Relaxed structures: R-3 Y6WO12(01-12) on R-3m AgInO2(01-12)

1 cell of Y6WO12(01-12) on 3 of AgInO2(01-12), with [01-1-1] along [01-1-1]; the film is strained by +2.5% and +0.9% in the plane and −1.1% along its normal. The learned potential PET-MAD placed the film on the substrate, for up to three pairs of terminations. DFT then relaxed up to 6 Å on each side of the interface, with the rest of the substrate held and the rest of the film rigid, and the same atoms of each slab alone.

The interface (27 Ag, 27 In, 114 O, 5 W and 30 Y atoms), relaxed in r2SCAN+rVV10:
203
Lattice="0 6.5816 0 -9.8264 0 0 0 0 57.6" pbc="T T F"
O -6.552 2.051 6.675
O -3.276 2.051 6.675
O -0.001 2.051 6.675
In -8.189 3.17 7.314
In -4.914 3.17 7.314
In -1.638 3.17 7.314
Ag -6.55 0.081 7.367
Ag -3.275 0.081 7.367
Ag 0.001 0.081 7.367
O -6.551 4.594 7.776
O -3.276 4.594 7.776
O 0 4.594 7.776
O -8.188 2.88 9.445
O -4.913 2.88 9.445
O -1.638 2.88 9.445
In -6.551 4.196 9.948
In -3.275 4.196 9.948
In 0 4.196 9.948
Ag -8.186 0.893 10.033
Ag -4.911 0.893 10.033
Ag -1.635 0.893 10.033
O -8.188 5.473 10.564
O -4.913 5.473 10.564
O -1.637 5.473 10.564
O -6.551 3.678 12.077
O -3.276 3.678 12.077
O 0 3.678 12.077
Ag -6.551 1.691 12.673
Ag -3.276 1.691 12.673
Ag 0 1.691 12.673
In -8.189 4.982 12.673
In -4.913 4.982 12.673
In -1.638 4.982 12.673
O -6.551 6.286 13.269
O -3.276 6.286 13.269
O 0 6.286 13.269
O -8.189 4.493 14.794
O -4.913 4.493 14.794
O -1.638 4.493 14.794
Ag -8.189 2.506 15.39
Ag -4.913 2.506 15.39
Ag -1.638 2.506 15.39
In -6.551 5.797 15.39
In -3.276 5.797 15.39
In 0 5.797 15.39
O -8.189 0.519 15.986
O -4.913 0.519 15.986
O -1.638 0.519 15.986
O -6.551 5.309 17.511
O -3.276 5.309 17.511
O 0 5.309 17.511
In -8.189 0.031 18.107
In -4.913 0.031 18.107
In -1.638 0.031 18.107
Ag -6.551 3.321 18.107
Ag -3.276 3.321 18.107
Ag 0 3.321 18.107
O -6.551 1.334 18.703
O -3.276 1.334 18.703
O 0 1.334 18.703
O -8.189 6.123 20.228
O -4.913 6.123 20.228
O -1.638 6.123 20.228
In -6.551 0.846 20.824
In -3.276 0.846 20.824
In 0 0.846 20.824
Ag -8.189 4.136 20.824
Ag -4.913 4.136 20.824
Ag -1.638 4.136 20.824
O -8.189 2.15 21.42
O -4.913 2.15 21.42
O -1.638 2.15 21.42
O -6.551 0.357 22.945
O -3.276 0.357 22.945
O 0 0.357 22.945
In -8.189 1.661 23.541
In -4.913 1.661 23.541
In -1.638 1.661 23.541
Ag -6.551 4.952 23.541
Ag -3.276 4.952 23.541
Ag 0 4.952 23.541
O -6.551 2.964 24.137
O -3.276 2.964 24.137
O 0 2.964 24.137
O -4.906 1.149 25.65
O -1.626 1.143 25.648
O -8.207 1.173 25.654
Ag -1.808 5.657 26.006
Ag -8.107 5.749 26.182
Ag -4.944 5.737 26.229
In -6.55 2.415 26.269
In -3.261 2.448 26.255
In -9.819 2.542 26.267
O -4.928 3.744 26.801
O -1.67 3.742 26.842
O -8.112 3.779 26.826
Ag -0.316 6.526 28.081
O -6.551 1.944 28.426
O -9.759 2.045 28.396
O -3.282 1.973 28.379
Ag -3.296 6.448 28.642
In -4.888 3.279 28.888
In -8.161 3.382 28.98
In -1.597 3.188 29.105
Ag -6.386 6.494 29.09
O -0.016 4.712 29.187
O -3.293 4.487 29.537
O -6.402 4.412 29.746
O -1.572 0.311 30.444
Y -9.399 6.153 30.882
O -8.671 3.486 31.12
O -1.647 3.158 31.366
Y -2.595 5.385 31.521
O -7.375 6.264 31.558
Y -6.48 4.294 32.105
O -5.689 2.167 32.353
O -9.485 1.319 32.459
W -0.046 3.159 32.537
O -4.25 4.428 32.559
O -0.564 5.122 32.65
Y -3.578 2.317 32.827
O -3.028 0.235 33.274
Y -7.229 0.941 33.331
O -8.382 3.525 33.631
O -1.268 2.676 33.946
O -6.274 5.585 33.996
Y -0.937 0.286 34.276
Y -4.202 5.353 34.628
O -8.664 0.054 34.884
O -3.912 2.933 34.973
O -6.581 2.073 35.396
Y -7.667 4.697 35.49
O -2.146 5.385 35.512
Y -1.571 3.341 36.159
O -4.492 0.47 36.29
O -0.904 1.205 36.362
W -5.027 2.337 36.465
O -9.148 3.469 36.567
O -5.562 4.199 36.639
Y -8.479 1.332 36.773
O -7.915 5.869 37.404
O -3.432 2.595 37.533
Y -2.373 6.577 37.453
O -6.103 1.74 37.961
O -1.363 4.626 38.057
Y -5.861 5.897 38.288
Y -9.103 4.366 38.665
O -3.776 5.637 38.898
O -8.86 1.94 38.994
O -1.702 1.08 39.422
Y -2.769 3.69 39.498
O -7.051 4.395 39.55
Y -6.484 2.349 40.182
O -9.406 6.06 40.313
O -5.818 0.213 40.385
W -0.114 1.345 40.489
O -4.234 2.477 40.59
O -0.648 3.208 40.662
Y -3.566 0.34 40.796
O -3.002 4.877 41.428
Y -7.286 5.585 41.477
O -8.346 1.603 41.557
O -1.19 0.749 41.984
O -6.276 3.635 42.08
Y -0.948 4.906 42.312
Y -4.19 3.375 42.688
O -8.69 4.646 42.922
O -3.946 0.949 43.017
O -6.615 0.089 43.445
Y -7.682 2.699 43.522
O -2.137 3.403 43.574
Y -1.571 1.358 44.206
O -4.492 5.069 44.337
O -0.904 5.803 44.408
W -5.027 0.354 44.512
O -9.148 1.486 44.613
O -5.562 2.216 44.686
Y -8.479 5.931 44.82
O -7.903 3.862 45.474
Y -2.351 4.587 45.497
O -3.494 0.629 45.589
O -6.159 6.293 45.995
O -1.403 2.616 46.115
Y -5.871 3.883 46.372
Y -9.138 2.37 46.698
O -8.901 0.023 46.974
O -3.778 3.718 46.951
O -1.711 5.798 47.417
Y -2.834 1.767 47.688
O -7.084 2.428 47.786
Y -6.475 0.325 48.109
O -9.496 4.085 48.294
O -5.776 4.804 48.493
W -0.143 6.104 48.549
O -4.368 0.53 48.562
O -0.611 1.344 48.711
Y -3.513 5.019 48.732
Y -7.549 3.9 49.428
O -8.283 6.102 49.418
O -2.816 3.098 49.468
O -1.202 5.474 49.944
Y -0.748 3.218 50.098
O -8.671 3.041 50.924

The strained slab of R-3 Y6WO12(01-12) alone (60 O, 5 W and 30 Y atoms), relaxed in r2SCAN+rVV10:
95
Lattice="0 6.5816 0 -9.8264 0 0 0 0 34.56" pbc="T T F"
O -1.388 6.221 6.862
Y -9.303 6.056 7.659
O -8.878 3.794 7.813
O -1.779 3.167 8.347
Y -2.518 5.369 8.341
O -7.245 6.171 8.326
Y -6.535 4.255 9.045
O -9.46 1.347 9.059
O -5.699 2.163 9.231
W -0.094 3.174 9.221
O -4.29 4.457 9.29
O -0.562 5.188 9.475
Y -3.593 2.356 9.662
O -2.979 0.254 9.993
Y -7.237 0.92 10.092
O -8.345 3.474 10.348
O -1.159 2.668 10.797
O -6.281 5.556 10.828
Y -0.926 0.319 11.067
Y -4.189 5.376 11.405
O -8.662 0.064 11.659
O -3.899 2.973 11.777
O -6.571 2.056 12.182
Y -7.706 4.679 12.277
O -2.156 5.405 12.296
Y -1.581 3.338 12.953
O -4.502 0.467 13.084
O -0.914 1.202 13.156
W -5.037 2.334 13.26
O -9.157 3.466 13.361
O -5.571 4.196 13.433
Y -8.489 1.329 13.567
O -7.925 5.866 14.199
Y -2.383 6.574 14.247
O -3.442 2.591 14.327
O -6.112 1.737 14.755
O -1.373 4.623 14.851
Y -5.871 5.894 15.082
Y -9.113 4.363 15.459
O -3.786 5.634 15.692
O -8.869 1.937 15.788
O -1.711 1.077 16.216
Y -2.779 3.687 16.292
O -7.061 4.392 16.344
Y -6.494 2.346 16.977
O -9.415 6.057 17.107
O -5.827 0.21 17.179
W -0.124 1.342 17.283
O -4.244 2.474 17.384
O -0.658 3.205 17.456
Y -3.576 0.338 17.59
O -3.012 4.874 18.222
Y -7.296 5.582 18.27
O -8.355 1.6 18.351
O -1.199 0.746 18.778
O -6.286 3.632 18.874
Y -0.957 4.903 19.106
Y -4.2 3.372 19.482
O -8.7 4.643 19.716
O -3.956 0.946 19.811
O -6.625 0.086 20.239
Y -7.692 2.696 20.316
O -2.147 3.4 20.368
Y -1.581 1.355 21
O -4.502 5.066 21.131
O -0.914 5.8 21.203
W -5.037 0.351 21.306
O -9.157 1.483 21.407
O -5.571 2.213 21.48
Y -8.489 5.928 21.614
O -7.913 3.859 22.268
Y -2.36 4.584 22.291
O -3.504 0.626 22.383
O -6.169 6.29 22.789
O -1.413 2.613 22.909
Y -5.881 3.88 23.166
Y -9.148 2.367 23.492
O -3.788 3.715 23.745
O -8.911 0.02 23.768
O -1.721 5.795 24.212
Y -2.844 1.764 24.482
O -7.094 2.425 24.58
Y -6.485 0.322 24.903
O -9.506 4.082 25.088
O -5.786 4.801 25.287
W -0.152 6.101 25.343
O -4.378 0.527 25.356
O -0.621 1.341 25.505
Y -3.522 5.016 25.526
Y -7.559 3.897 26.222
O -8.293 6.099 26.212
O -2.825 3.095 26.262
O -1.212 5.471 26.738
Y -0.758 3.215 26.892
O -8.681 3.038 27.718

The interface (27 Ag, 27 In, 114 O, 5 W and 30 Y atoms), relaxed in r2SCAN+rVV10:
203
Lattice="0 6.5816 0 -9.8264 0 0 0 0 57.6" pbc="T T F"
O -6.552 2.051 6.848
O -3.276 2.051 6.848
O -0.001 2.051 6.848
Ag -6.55 0.081 7.54
Ag -3.275 0.081 7.54
Ag 0.001 0.081 7.54
In -8.189 3.17 7.487
In -4.914 3.17 7.487
In -1.638 3.17 7.487
O -6.551 4.594 7.95
O -3.276 4.594 7.95
O 0 4.594 7.95
O -8.188 2.88 9.619
O -4.913 2.88 9.619
O -1.638 2.88 9.619
In -6.551 4.196 10.121
In -3.275 4.196 10.121
In 0 4.196 10.121
Ag -8.186 0.893 10.206
Ag -4.911 0.893 10.206
Ag -1.635 0.893 10.206
O -8.188 5.473 10.737
O -4.913 5.473 10.737
O -1.637 5.473 10.737
O -6.551 3.678 12.25
O -3.276 3.678 12.25
O 0 3.678 12.25
Ag -6.551 1.691 12.846
Ag -3.276 1.691 12.846
Ag 0 1.691 12.846
In -8.189 4.982 12.846
In -4.913 4.982 12.846
In -1.638 4.982 12.846
O -6.551 6.286 13.442
O -3.276 6.286 13.442
O 0 6.286 13.442
O -8.189 4.493 14.967
O -4.913 4.493 14.967
O -1.638 4.493 14.967
Ag -8.189 2.506 15.563
Ag -4.913 2.506 15.563
Ag -1.638 2.506 15.563
In -6.551 5.797 15.563
In -3.276 5.797 15.563
In 0 5.797 15.563
O -8.189 0.519 16.159
O -4.913 0.519 16.159
O -1.638 0.519 16.159
O -6.551 5.309 17.684
O -3.276 5.309 17.684
O 0 5.309 17.684
In -8.189 0.031 18.28
In -4.913 0.031 18.28
In -1.638 0.031 18.28
Ag -6.551 3.321 18.28
Ag -3.276 3.321 18.28
Ag 0 3.321 18.28
O -6.551 1.334 18.876
O -3.276 1.334 18.876
O 0 1.334 18.876
O -8.189 6.123 20.401
O -4.913 6.123 20.401
O -1.638 6.123 20.401
In -6.551 0.846 20.997
In -3.276 0.846 20.997
In 0 0.846 20.997
Ag -8.189 4.136 20.997
Ag -4.913 4.136 20.997
Ag -1.638 4.136 20.997
O -8.189 2.15 21.593
O -4.913 2.15 21.593
O -1.638 2.15 21.593
O -6.551 0.357 23.118
O -3.276 0.357 23.118
O 0 0.357 23.118
In -8.189 1.661 23.714
In -4.913 1.661 23.714
In -1.638 1.661 23.714
Ag -6.551 4.952 23.714
Ag -3.276 4.952 23.714
Ag 0 4.952 23.714
O -6.551 2.964 24.31
O -3.276 2.964 24.31
O 0 2.964 24.31
O -4.914 1.144 25.827
O -8.167 1.156 25.814
O -1.637 1.188 25.841
Ag -5.106 5.627 26.1
Ag -1.622 5.769 26.328
In -9.785 2.497 26.41
Ag -8.161 5.734 26.383
In -3.278 2.437 26.471
In -6.538 2.477 26.465
O -1.661 3.793 26.915
O -4.846 3.74 27.043
O -8.166 3.757 26.982
Ag -3.759 6.267 28.276
O -0.013 2.086 28.502
O -6.49 2.037 28.573
O -3.199 1.943 28.776
Ag -9.658 6.564 28.758
Ag -6.555 0.039 28.942
In -1.553 3.495 29.015
In -8.139 3.259 29.257
In -4.931 3.449 29.273
O -6.622 4.7 29.424
O -9.746 4.622 29.652
O -3.109 4.623 29.768
Y -2.508 0.661 30.688
O -0.416 0.585 31.087
O -5.295 3.168 31.313
O -8.153 2.933 31.416
Y -9.147 5.322 31.783
O -3.892 6.187 31.801
O -2.537 1.996 32.36
Y -3.349 4.156 32.358
O -0.918 4.209 32.645
W -6.636 2.995 32.713
O -6.293 1.142 32.783
Y -0.214 2.039 32.876
O -7.234 4.791 33.007
Y -4.146 0.784 33.618
O -9.556 6.579 33.603
O -5.076 3.298 33.794
O -7.934 2.461 34.09
O -3.019 5.344 34.212
Y -7.498 0.033 34.499
Y -0.936 5.082 34.839
O -0.748 2.653 35.129
O -5.402 6.356 35.117
O -3.372 1.826 35.608
Y -4.393 4.419 35.711
O -8.743 5.109 35.76
Y -8.139 3.083 36.361
O -1.234 0.212 36.491
O -7.472 0.947 36.563
W -1.769 2.079 36.667
O -5.889 3.211 36.768
O -2.303 3.941 36.84
Y -5.221 1.074 36.975
O -4.657 5.611 37.606
O -0.174 2.337 37.735
Y -8.941 6.319 37.655
O -2.844 1.482 38.162
O -7.931 4.368 38.258
Y -2.602 5.64 38.49
Y -5.845 4.108 38.867
O -0.518 5.38 39.1
O -5.601 1.683 39.195
O -8.27 0.823 39.624
Y -9.337 3.433 39.7
O -3.792 4.137 39.752
Y -3.226 2.092 40.384
O -6.147 5.803 40.515
O -2.559 6.537 40.587
W -6.682 1.087 40.691
O -0.976 2.219 40.791
O -7.216 2.95 40.864
Y -0.308 0.083 40.998
O -9.57 4.62 41.63
Y -4.028 5.328 41.678
O -5.087 1.345 41.758
O -7.758 0.491 42.186
O -3.018 3.377 42.282
Y -7.516 4.648 42.513
Y -0.932 3.117 42.89
O -5.431 4.388 43.123
O -0.688 0.691 43.219
O -3.356 6.413 43.647
Y -4.424 2.441 43.723
O -8.705 3.146 43.775
Y -8.139 1.1 44.408
O -1.234 4.811 44.538
O -7.472 5.546 44.61
W -1.769 0.096 44.714
O -5.889 1.228 44.815
O -2.303 1.958 44.887
Y -5.221 5.673 45.021
O -4.602 3.622 45.626
Y -8.925 4.331 45.697
O -0.207 0.388 45.803
O -2.801 6.071 46.236
O -7.979 2.361 46.286
Y -2.587 3.647 46.512
Y -5.888 2.083 46.897
O -0.496 3.386 47.187
O -5.424 6.357 47.209
O -8.366 5.514 47.574
Y -9.226 1.41 47.819
O -3.815 2.189 47.853
O -6.21 3.924 48.336
Y -3.449 0.067 48.356
O -7.126 0.99 48.663
O -2.606 4.574 48.676
W -6.738 5.713 48.809
Y -0.175 4.687 48.927
O -1.053 0.234 49.063
Y -4.241 3.52 49.536
O -9.712 2.735 49.82
O -5.09 5.749 49.766
O -7.952 5.393 50.094
O -3.136 2.008 50.646
Y -1.177 1.47 50.745

The strained slab of R-3 Y6WO12(01-12) alone (60 O, 5 W and 30 Y atoms), relaxed in r2SCAN+rVV10:
95
Lattice="0 6.5816 0 -9.8264 0 0 0 0 33.6" pbc="T T F"
Y -2.349 0.659 6.735
O -0.44 6.558 6.717
O -5.406 3.372 7.4
O -8.265 2.977 7.732
O -3.64 6.003 7.692
Y -9.116 5.207 7.939
O -2.44 1.916 8.413
Y -3.343 4.05 8.575
W -6.61 3.027 8.69
O -6.213 1.17 8.822
O -0.919 4.17 8.842
Y -0.066 2.121 9.191
O -7.145 4.816 9.161
O -9.538 6.567 9.606
Y -4.116 0.745 9.672
O -4.973 3.224 9.919
O -7.906 2.387 10.29
O -3.025 5.358 10.311
Y -7.459 0.073 10.593
Y -0.931 5.108 10.974
O -5.369 6.383 11.206
O -0.698 2.69 11.276
O -3.302 1.772 11.68
Y -4.418 4.415 11.804
O -8.743 5.13 11.857
Y -8.128 3.075 12.476
O -1.224 0.204 12.606
O -7.462 0.938 12.678
W -1.758 2.071 12.782
O -5.879 3.202 12.883
O -2.293 3.933 12.955
Y -5.21 1.066 13.089
O -4.647 5.603 13.721
O -0.164 2.328 13.85
Y -8.931 6.311 13.77
O -2.834 1.474 14.277
O -7.92 4.36 14.373
Y -2.592 5.631 14.605
Y -5.834 4.1 14.981
O -0.508 5.371 15.215
O -5.591 1.674 15.31
O -8.259 0.814 15.739
Y -9.326 3.424 15.815
O -3.782 4.129 15.867
Y -3.215 2.083 16.499
O -6.137 5.794 16.63
O -2.549 6.529 16.701
W -6.671 1.079 16.805
O -0.965 2.211 16.906
O -7.206 2.942 16.979
Y -0.297 0.074 17.113
O -9.56 4.611 17.744
Y -4.017 5.319 17.793
O -5.077 1.337 17.873
O -7.747 0.482 18.301
O -3.007 3.369 18.397
Y -7.505 4.64 18.628
Y -0.921 3.108 19.005
O -5.421 4.38 19.238
O -0.678 0.683 19.334
Y -4.413 2.433 19.838
O -3.346 6.404 19.762
O -8.695 3.137 19.89
Y -8.128 1.092 20.522
O -1.224 4.803 20.653
O -7.462 5.537 20.725
W -1.758 0.088 20.829
O -5.879 1.22 20.93
O -2.293 1.95 21.002
Y -5.21 5.665 21.136
O -4.592 3.614 21.741
Y -8.914 4.323 21.812
O -0.197 0.38 21.918
O -7.968 2.353 22.401
O -2.79 6.063 22.351
Y -2.576 3.639 22.627
Y -5.877 2.075 23.011
O -0.486 3.377 23.302
O -5.413 6.349 23.324
O -8.356 5.506 23.689
Y -9.215 1.402 23.933
O -3.805 2.181 23.968
Y -3.439 0.058 24.471
O -6.2 3.916 24.45
O -7.116 0.982 24.778
O -2.596 4.566 24.791
W -6.727 5.704 24.924
Y -0.165 4.679 25.042
O -1.043 0.226 25.177
Y -4.231 3.512 25.651
O -9.701 2.726 25.935
O -5.08 5.741 25.881
O -7.941 5.385 26.209
O -3.125 2 26.761
Y -1.167 1.462 26.86
